Relaxed structures: Cm B4C(010) on Fm-3m CeO2(111)

2 cells of B4C(010) on 6 of CeO2(111), with [101] along [10-1]; the film is strained by +3.7% and −4.7% in the plane and +0.3% along its normal. The learned potential PET-MAD placed the film on the substrate, for up to three pairs of terminations. DFT then relaxed up to 6 Å on each side of the interface, with the rest of the substrate held and the rest of the film rigid, and the same atoms of each slab alone.

The strained slab of Cm B4C(010) alone (144 B and 36 C atoms), relaxed in r2SCAN+rVV10:
180
Lattice="-7.6681 0 0 1.917 -9.9612 0 0 0 30.24" pbc="T T F"
B -3.082 -9.405 6.846
B -3.033 -5.673 6.835
B -4.041 -4.424 6.847
B -3.991 -0.692 6.835
B -1.554 -9.163 7.32
B -4.562 -5.934 7.33
B -2.513 -4.183 7.32
B -5.521 -0.953 7.33
B 0.358 -5.025 7.817
B -0.6 -0.045 7.817
B -4.244 -9.43 8.127
C -5.636 -8.817 8.13
B -3.234 -6.819 8.148
B -1.834 -5.667 8.093
B -5.203 -4.449 8.127
C -6.595 -3.836 8.13
B -4.192 -1.839 8.148
B -2.793 -0.687 8.093
C -2.812 -8.391 8.166
C -0.386 -6.18 8.158
C -3.771 -3.41 8.166
C -1.344 -1.199 8.158
B -1.425 -9.104 9.022
B -4.612 -5.965 9.04
B -2.384 -4.123 9.022
B -5.571 -0.984 9.04
B 1.395 -8.228 9.442
B 0.233 -6.85 9.425
B 0.437 -3.247 9.442
B -0.725 -1.869 9.425
B -2.904 -5.736 9.544
B -3.862 -0.756 9.544
B -3.137 -9.357 9.568
B -4.096 -4.377 9.568
B -0.286 -8.423 10.03
B -5.767 -6.64 10.037
B -1.244 -3.442 10.03
B -6.726 -1.659 10.037
B 1.082 -9.279 10.904
C -3.733 -8.707 10.917
B -5.271 -8.125 10.903
B -3.003 -7.489 10.93
B -0.75 -6.936 10.903
C -2.243 -6.297 10.91
C 0.585 -5.901 10.916
B 0.124 -4.298 10.904
C -4.691 -3.727 10.917
B -6.229 -3.144 10.903
B -3.962 -2.509 10.93
B -1.709 -1.955 10.903
C -3.201 -1.316 10.91
C -0.374 -0.92 10.916
B -0.302 -8.422 11.806
B -5.733 -6.65 11.804
B -1.261 -3.441 11.806
B -6.692 -1.669 11.804
B -3.118 -9.348 12.28
B 1.41 -8.225 12.336
B 0.239 -6.856 12.347
B -2.901 -5.734 12.291
B -4.077 -4.368 12.28
B 0.452 -3.245 12.336
B -0.719 -1.876 12.347
B -3.859 -0.753 12.291
B -1.421 -9.14 12.826
B -4.613 -5.933 12.824
B -2.379 -4.16 12.826
B -5.572 -0.953 12.824
B -4.122 -9.41 13.716
C -5.612 -8.781 13.716
C -2.792 -8.405 13.716
B -3.211 -6.789 13.715
C -0.356 -6.225 13.716
B -1.887 -5.649 13.715
B 0.401 -5.034 13.717
B -5.081 -4.43 13.716
C -6.57 -3.801 13.716
C -3.75 -3.424 13.716
B -4.17 -1.809 13.715
C -1.314 -1.245 13.716
B -2.846 -0.668 13.715
B -0.557 -0.054 13.717
B -1.42 -9.14 14.607
B -4.616 -5.932 14.61
B -2.378 -4.16 14.607
B -5.574 -0.951 14.61
B 1.413 -8.224 15.095
B 0.237 -6.858 15.084
B -2.903 -5.735 15.14
B 0.454 -3.244 15.095
B -0.722 -1.878 15.084
B -3.862 -0.754 15.14
B -3.116 -9.346 15.151
B -4.074 -4.366 15.151
B -0.3 -8.424 15.628
B -5.734 -6.65 15.63
B -1.258 -3.443 15.628
B -6.693 -1.67 15.63
B 1.102 -9.28 16.519
C -3.711 -8.716 16.52
B -5.242 -8.139 16.519
B -2.954 -7.524 16.521
B -0.767 -6.92 16.52
C -2.257 -6.291 16.52
C 0.563 -5.915 16.52
B 0.144 -4.299 16.519
C -4.669 -3.735 16.52
B -6.201 -3.159 16.519
B -3.912 -2.544 16.521
B -1.726 -1.939 16.52
C -3.216 -1.31 16.52
C -0.396 -0.934 16.52
B -0.302 -8.422 17.414
B -5.733 -6.65 17.411
B -1.261 -3.441 17.414
B -6.692 -1.669 17.411
B -3.118 -9.348 17.888
B 1.41 -8.225 17.944
B -2.901 -5.734 17.899
B -4.077 -4.368 17.888
B 0.452 -3.245 17.944
B -3.859 -0.753 17.899
B 0.239 -6.856 17.955
B -0.719 -1.876 17.955
B -1.421 -9.14 18.434
B -4.613 -5.933 18.432
B -2.379 -4.16 18.434
B -5.572 -0.953 18.432
B -4.113 -9.421 19.326
C -5.611 -8.792 19.33
C -2.787 -8.39 19.315
B -3.228 -6.793 19.321
C -0.373 -6.227 19.317
B -1.909 -5.645 19.328
B 0.346 -5.01 19.28
B -5.071 -4.44 19.326
C -6.569 -3.812 19.33
C -3.745 -3.409 19.315
B -4.187 -1.812 19.321
C -1.332 -1.246 19.317
B -2.868 -0.664 19.328
B -0.613 -0.029 19.28
B -1.44 -9.14 20.202
B -4.596 -5.927 20.203
B -2.398 -4.159 20.202
B -5.554 -0.946 20.203
B 1.409 -8.222 20.696
B 0.24 -6.844 20.677
B 0.45 -3.241 20.696
B -0.719 -1.863 20.677
B -3.113 -9.347 20.781
B -2.915 -5.732 20.772
B -4.072 -4.366 20.781
B -3.873 -0.751 20.772
B -0.304 -8.432 21.195
B -5.72 -6.633 21.189
B -1.263 -3.452 21.195
B -6.679 -1.652 21.189
C -3.75 -8.666 22.028
C -2.268 -6.391 22.031
C -4.709 -3.686 22.028
C -3.227 -1.41 22.031
B 1.107 -9.299 22.123
B -5.2 -8.15 22.135
B -0.835 -6.92 22.127
C 0.54 -5.881 22.102
B 0.148 -4.319 22.123
B -6.158 -3.169 22.135
B -1.793 -1.939 22.127
C -0.419 -0.901 22.102
B -3.011 -7.532 22.395
B -3.97 -2.551 22.395
B -0.191 -8.392 22.907
B -5.853 -6.643 22.893
B -1.149 -3.411 22.907
B -6.811 -1.663 22.893
B 1.328 -8.142 23.434
B 0.293 -6.896 23.421
B 0.37 -3.161 23.434
B -0.666 -1.915 23.421

The interface (144 B, 36 C, 36 Ce and 72 O atoms), relaxed in r2SCAN+rVV10:
288
Lattice="-7.6681 0 0 1.917 -9.9612 0 0 0 50.4" pbc="T T F"
O -5.747 -9.96 7.363
O -1.913 -9.96 7.363
O -3.83 -6.639 7.363
O 0.004 -6.639 7.363
O -5.747 -3.319 7.363
O -1.913 -3.319 7.363
Ce -3.832 -8.855 8.118
Ce 0.002 -8.855 8.118
Ce -5.749 -5.534 8.118
Ce -1.915 -5.534 8.118
Ce -3.832 -2.214 8.118
Ce 0.002 -2.214 8.118
O -5.749 -7.747 8.916
O -1.915 -7.747 8.916
O -3.832 -4.426 8.916
O 0.002 -4.426 8.916
O -5.749 -1.106 8.916
O -1.915 -1.106 8.916
O -3.833 -8.854 10.437
O 0.001 -8.854 10.437
O -5.75 -5.533 10.437
O -1.916 -5.533 10.437
O -3.833 -2.213 10.437
O 0.001 -2.213 10.437
Ce -5.753 -7.746 11.233
Ce -1.919 -7.746 11.233
Ce -3.836 -4.425 11.233
Ce -0.002 -4.425 11.233
Ce -5.753 -1.105 11.233
Ce -1.919 -1.105 11.233
O -3.834 -6.641 12.008
O 0 -6.641 12.008
O -5.751 -3.321 12.008
O -1.917 -3.321 12.008
O -3.834 0 12.008
O 0 0 12.008
O -5.751 -7.748 13.57
O -1.917 -7.748 13.57
O -3.834 -4.427 13.57
O 0 -4.427 13.57
O -5.751 -1.107 13.57
O -1.917 -1.107 13.57
Ce -3.834 -6.641 14.353
Ce 0 -6.641 14.353
Ce -5.751 -3.32 14.353
Ce -1.917 -3.32 14.353
Ce -3.834 0 14.353
Ce 0 0 14.353
O -3.834 -8.854 15.135
O 0 -8.854 15.135
O -5.751 -5.534 15.135
O -1.917 -5.534 15.135
O -3.834 -2.214 15.135
O 0 -2.214 15.135
O -3.834 -6.641 16.701
O 0 -6.641 16.701
O -5.751 -3.32 16.701
O -1.917 -3.32 16.701
O -3.834 0 16.701
O 0 0 16.701
Ce -3.834 -8.854 17.483
Ce 0 -8.854 17.483
Ce -5.751 -5.534 17.483
Ce -1.917 -5.534 17.483
Ce -3.834 -2.214 17.483
Ce 0 -2.214 17.483
O -5.751 -7.748 18.266
O -1.917 -7.748 18.266
O -3.834 -4.427 18.266
O 0 -4.427 18.266
O -5.751 -1.107 18.266
O -1.917 -1.107 18.266
O -5.741 -5.529 19.843
O -3.836 -8.867 19.854
O 0.012 -8.865 19.864
O -1.926 -5.519 19.864
O -3.826 -2.236 19.87
O 0.006 -2.222 19.869
Ce -5.755 -7.751 20.58
Ce -1.915 -7.757 20.572
Ce -3.831 -4.441 20.599
Ce 0.008 -4.43 20.588
Ce -5.734 -1.124 20.595
Ce -1.912 -1.109 20.619
O 0.015 -6.609 21.419
O -3.861 -6.66 21.465
O -5.745 -3.373 21.506
O -1.899 -3.302 21.535
O -7.644 -0.021 21.499
O -3.82 -0.025 21.451
O -1.858 -7.765 22.926
O -5.681 -1.172 23.037
O -5.854 -7.771 23.083
O -3.804 -4.443 23.129
O -0.001 -4.473 23.171
O -1.94 -1.054 23.222
Ce -5.622 -9.931 23.718
Ce -1.967 -9.916 23.709
Ce -3.814 -6.765 23.697
Ce -0.031 -6.627 23.669
Ce -5.682 -3.365 23.729
Ce -1.916 -3.336 23.75
O -3.795 -8.867 24.508
O 0.114 -2.221 24.582
O -2.058 -5.858 24.863
O -5.541 -5.702 24.997
O -0.387 -8.48 25.124
O -3.978 -2.164 25.074
B -0.473 -1.957 25.758
B -1.705 -6.322 26.197
B -6.129 -5.887 26.2
B -0.708 -7.864 26.308
B -3.358 -2.061 26.294
B -1.768 -2.691 26.511
B -0.043 -5.659 26.645
B -0.026 -0.716 26.834
B -1.512 -4.935 27.21
B -1.127 -9.857 27.515
C -2.655 -5.954 27.517
C -3.86 -1.082 27.464
B 1.213 -9.267 27.611
C -0.367 -8.646 27.64
C -5.389 -6.513 27.586
B 0.162 -4.156 27.647
B -5.151 -8.133 27.696
B -4.164 -5.458 27.67
C -1.35 -3.521 27.722
B -6.183 -3.087 27.703
C -6.564 -1.49 27.739
B -5.353 -0.45 27.675
B 0.647 -5.751 28.435
B -3.831 -8.95 28.529
B -4.801 -3.952 28.451
B -0.284 -0.756 28.559
B -2.149 -6.612 28.937
B -1.006 -8.009 28.989
B -5.304 -5.531 29.023
B -2.039 -3.026 29.018
B -3.161 -1.615 28.977
B -5.524 -9.166 29.098
B -6.494 -4.226 29.053
B -6.279 -0.517 29.152
B -2.701 -8.208 29.506
B -0.461 -6.436 29.512
B -3.714 -3.222 29.507
B -1.462 -1.441 29.519
C -1.357 -8.937 30.417
C 1.47 -8.545 30.424
B -0.006 -7.904 30.419
B -5.423 -7.364 30.421
B -3.174 -6.717 30.385
C -4.71 -6.14 30.412
B -1.852 -5.564 30.394
C -2.329 -3.96 30.418
C 0.509 -3.591 30.399
B -0.978 -2.93 30.414
B -6.385 -2.408 30.438
B -4.15 -1.732 30.417
B -2.824 -0.577 30.412
C -5.67 -1.181 30.467
B -2.706 -8.193 31.303
B -0.469 -6.421 31.305
B -3.665 -3.212 31.303
B -1.428 -1.441 31.305
B -5.539 -9.109 31.791
B -1.011 -7.987 31.846
B -2.182 -6.618 31.835
B -5.322 -5.495 31.779
B -6.497 -4.129 31.791
B -1.969 -3.006 31.846
B -3.14 -1.637 31.835
B -6.28 -0.514 31.779
B -3.826 -8.91 32.324
B 0.649 -5.702 32.325
B -4.785 -3.929 32.324
B -0.309 -0.722 32.325
B -1.173 -9.809 33.216
B 1.116 -9.194 33.215
C -0.416 -8.618 33.215
B -5.229 -8.054 33.215
C -5.648 -6.438 33.215
C -2.828 -6.062 33.215
B -4.317 -5.433 33.215
B -2.131 -4.828 33.216
B 0.157 -4.213 33.215
C -1.374 -3.637 33.215
B -6.187 -3.073 33.215
C -6.606 -1.458 33.215
C -3.786 -1.081 33.215
B -5.276 -0.452 33.215
B -3.824 -8.911 34.109
B 0.649 -5.703 34.107
B -4.782 -3.931 34.109
B -0.31 -0.722 34.107
B -5.537 -9.108 34.639
B -1.008 -7.985 34.583
B -2.184 -6.619 34.595
B -6.495 -4.128 34.639
B -1.967 -3.004 34.583
B -3.143 -1.638 34.595
B -5.324 -5.497 34.651
B -6.283 -0.516 34.651
B -2.705 -8.193 35.129
B -0.472 -6.419 35.128
B -3.664 -3.212 35.129
B -1.43 -1.439 35.128
C -1.334 -8.928 36.019
C 1.486 -8.552 36.019
B -0.004 -7.923 36.019
B -5.486 -7.319 36.02
B -3.198 -6.704 36.019
C -4.729 -6.127 36.019
B -1.874 -5.563 36.019
C -2.293 -3.948 36.019
C 0.527 -3.572 36.019
B -0.963 -2.942 36.019
B -6.445 -2.338 36.02
B -4.156 -1.723 36.019
C -5.688 -1.147 36.019
B -2.832 -0.583 36.019
B -2.706 -8.193 36.911
B -0.469 -6.421 36.913
B -3.665 -3.212 36.911
B -1.428 -1.441 36.913
B -5.539 -9.109 37.399
B -2.182 -6.618 37.443
B -5.322 -5.495 37.387
B -6.497 -4.129 37.399
B -3.14 -1.637 37.443
B -6.28 -0.514 37.387
B -1.011 -7.987 37.454
B -1.969 -3.006 37.454
B -3.826 -8.91 37.932
B 0.649 -5.702 37.933
B -4.785 -3.929 37.932
B -0.309 -0.722 37.933
B -1.116 -9.831 38.777
B 1.135 -9.199 38.823
C -0.379 -8.623 38.789
B -5.216 -8.049 38.831
C -5.649 -6.455 38.838
C -2.842 -6.04 38.796
B -4.327 -5.428 38.819
B -2.074 -4.851 38.777
B 0.176 -4.218 38.823
C -1.337 -3.643 38.789
B -6.175 -3.069 38.831
C -6.607 -1.475 38.838
C -3.8 -1.06 38.796
B -5.286 -0.448 38.819
B -3.85 -8.917 39.701
B 0.654 -5.714 39.747
B -4.809 -3.936 39.701
B -0.304 -0.734 39.747
B -1.022 -7.986 40.113
B -2.154 -6.665 40.102
B -1.98 -3.006 40.113
B -3.113 -1.684 40.102
B -5.547 -9.069 40.265
B -5.321 -5.524 40.265
B -6.506 -4.089 40.265
B -6.279 -0.543 40.265
B -2.688 -8.2 40.626
B -3.647 -3.219 40.626
B -0.49 -6.434 40.745
B -1.448 -1.454 40.745
B -0.046 -7.934 41.545
B -1.838 -5.583 41.452
B -1.005 -2.954 41.545
B -2.796 -0.603 41.452
C -1.285 -8.967 41.563
B -3.083 -6.755 41.58
C -4.606 -6.099 41.644
C -2.243 -3.986 41.563
B -4.041 -1.774 41.58
C -5.564 -1.119 41.644
C 1.439 -8.459 41.678
C 0.481 -3.478 41.678
B -5.128 -7.437 42.138
B -6.086 -2.457 42.138
B -2.527 -8.318 42.354
B -3.486 -3.338 42.354
B -3.829 -9.825 42.474
B -4.787 -4.844 42.474
B -5.335 -9.046 42.746
B -6.293 -4.065 42.746
B -3.959 -8.371 43.166
B -4.917 -3.391 43.166

The strained slab of Cm B4C(010) alone (144 B and 36 C atoms), relaxed in r2SCAN+rVV10:
180
Lattice="-7.6681 0 0 1.917 -9.9612 0 0 0 30.24" pbc="T T F"
B -2.39 -3.36 6.691
B -1.158 -2.323 6.766
B -1.725 -6.512 6.916
B -0.384 -7.432 6.974
B -0.264 -5.721 7.029
B 1.063 -6.561 7.157
B -1.865 -4.855 7.25
B -0.157 -1.046 7.262
B -3.801 -2.779 7.523
C -5.274 -6.829 7.737
B -3.01 -0.032 7.661
B 0.21 -4.159 7.841
C -0.295 -8.776 7.884
C -3.846 -1.218 7.881
B 1.262 -9.461 7.951
B -5.04 -8.407 7.964
C -2.702 -6.018 7.959
B -4.185 -5.835 7.995
C -1.254 -3.489 7.957
B -6.123 -3.117 7.982
C -6.532 -1.571 8.089
B -5.31 -0.545 8.074
B -4.744 -3.946 8.704
B 0.573 -5.732 8.795
B -3.763 -9.076 8.905
B -0.212 -0.855 8.986
B -0.958 -8.113 9.308
B -2.112 -6.689 9.32
B -5.233 -5.528 9.342
B -6.43 -4.248 9.319
B -1.896 -3.086 9.34
B -5.461 -9.261 9.44
B -3.076 -1.68 9.355
B -6.236 -0.617 9.529
B -2.644 -8.294 9.848
B -3.596 -3.313 9.831
B -0.44 -6.5 9.869
B -1.387 -1.529 9.905
B 0.053 -7.987 10.749
B -5.38 -7.41 10.708
B -3.131 -6.811 10.744
C -4.662 -6.18 10.723
C -2.256 -4.056 10.735
C 0.575 -3.69 10.726
C -1.296 -9.026 10.752
C 1.54 -8.611 10.767
B -1.806 -5.661 10.752
B -0.911 -3.027 10.774
B -6.332 -2.499 10.768
B -4.086 -1.832 10.764
C -5.601 -1.287 10.826
B -2.764 -0.663 10.767
B -2.654 -8.285 11.649
B -3.612 -3.305 11.649
B -0.417 -6.513 11.652
B -1.375 -1.533 11.652
B -5.486 -9.201 12.137
B -5.269 -5.587 12.126
B -6.445 -4.221 12.137
B -6.228 -0.606 12.126
B -0.958 -8.079 12.193
B -2.129 -6.71 12.182
B -1.917 -3.099 12.193
B -3.088 -1.73 12.182
B -3.774 -9.002 12.67
B 0.702 -5.795 12.671
B -4.732 -4.021 12.67
B -0.257 -0.814 12.671
B -1.12 -9.901 13.562
B 1.168 -9.286 13.561
C -0.363 -8.71 13.562
B -5.176 -8.146 13.561
C -5.595 -6.53 13.561
C -2.775 -6.154 13.562
B -4.265 -5.525 13.561
B -2.079 -4.921 13.562
B 0.21 -4.306 13.561
C -1.322 -3.729 13.562
B -6.135 -3.165 13.561
C -6.554 -1.55 13.561
C -3.734 -1.173 13.562
B -5.223 -0.544 13.561
B -3.772 -9.004 14.456
B 0.701 -5.795 14.453
B -4.73 -4.023 14.456
B -0.257 -0.814 14.453
B -0.956 -8.077 14.93
B -2.131 -6.711 14.941
B -1.914 -3.096 14.93
B -3.09 -1.73 14.941
B -5.484 -9.2 14.986
B -5.271 -5.589 14.997
B -6.443 -4.22 14.986
B -6.23 -0.608 14.997
B -2.653 -8.285 15.475
B -0.419 -6.512 15.474
B -3.611 -3.304 15.475
B -1.378 -1.531 15.474
C -1.282 -9.021 16.365
C 1.538 -8.644 16.366
B 0.049 -8.015 16.365
B -5.434 -7.411 16.366
B -3.145 -6.796 16.365
C -4.677 -6.22 16.366
B -1.821 -5.656 16.365
C -2.24 -4.04 16.365
C 0.58 -3.664 16.366
B -0.91 -3.035 16.365
B -6.392 -2.43 16.366
B -4.104 -1.815 16.365
C -5.635 -1.239 16.366
B -2.78 -0.675 16.365
B -2.654 -8.285 17.257
B -0.417 -6.513 17.26
B -3.612 -3.305 17.257
B -1.375 -1.533 17.26
B -5.486 -9.201 17.745
B -5.269 -5.587 17.733
B -6.445 -4.221 17.745
B -6.228 -0.606 17.733
B -0.958 -8.079 17.801
B -2.129 -6.71 17.79
B -1.917 -3.099 17.801
B -3.088 -1.73 17.79
B -3.774 -9.002 18.278
B 0.702 -5.795 18.279
B -4.732 -4.021 18.278
B -0.257 -0.814 18.279
B -1.063 -9.923 19.123
C -0.326 -8.715 19.135
C -2.789 -6.132 19.142
B -2.022 -4.943 19.123
C -1.285 -3.735 19.135
C -3.748 -1.152 19.142
B 1.187 -9.291 19.17
B -5.164 -8.141 19.178
C -5.596 -6.547 19.184
B -4.275 -5.521 19.165
B 0.229 -4.311 19.17
B -6.122 -3.161 19.178
C -6.555 -1.567 19.184
B -5.233 -0.54 19.165
B -3.798 -9.009 20.047
B -4.756 -4.028 20.047
B 0.707 -5.806 20.093
B -0.252 -0.826 20.093
B -2.102 -6.757 20.449
B -3.06 -1.776 20.449
B -0.969 -8.078 20.459
B -1.928 -3.098 20.459
B -5.495 -9.162 20.612
B -5.268 -5.616 20.611
B -6.453 -4.181 20.612
B -6.227 -0.636 20.611
B -2.636 -8.292 20.972
B -3.594 -3.311 20.972
B -0.437 -6.527 21.091
B -1.396 -1.546 21.091
B -1.785 -5.675 21.799
B -2.744 -0.695 21.799
C -1.232 -9.059 21.909
B 0.006 -8.026 21.891
B -3.03 -6.847 21.926
C -2.191 -4.078 21.909
B -0.952 -3.046 21.891
B -3.989 -1.866 21.926
C 1.492 -8.551 22.024
C -4.554 -6.192 21.99
C 0.533 -3.571 22.024
C -5.512 -1.211 21.99
B -5.075 -7.529 22.484
B -6.034 -2.549 22.484
B -2.475 -8.411 22.701
B -3.433 -3.43 22.701
B -3.776 -9.917 22.82
B -4.735 -4.936 22.82
B -5.282 -9.138 23.093
B -6.241 -4.157 23.093
B -3.906 -8.464 23.512
B -4.865 -3.483 23.512
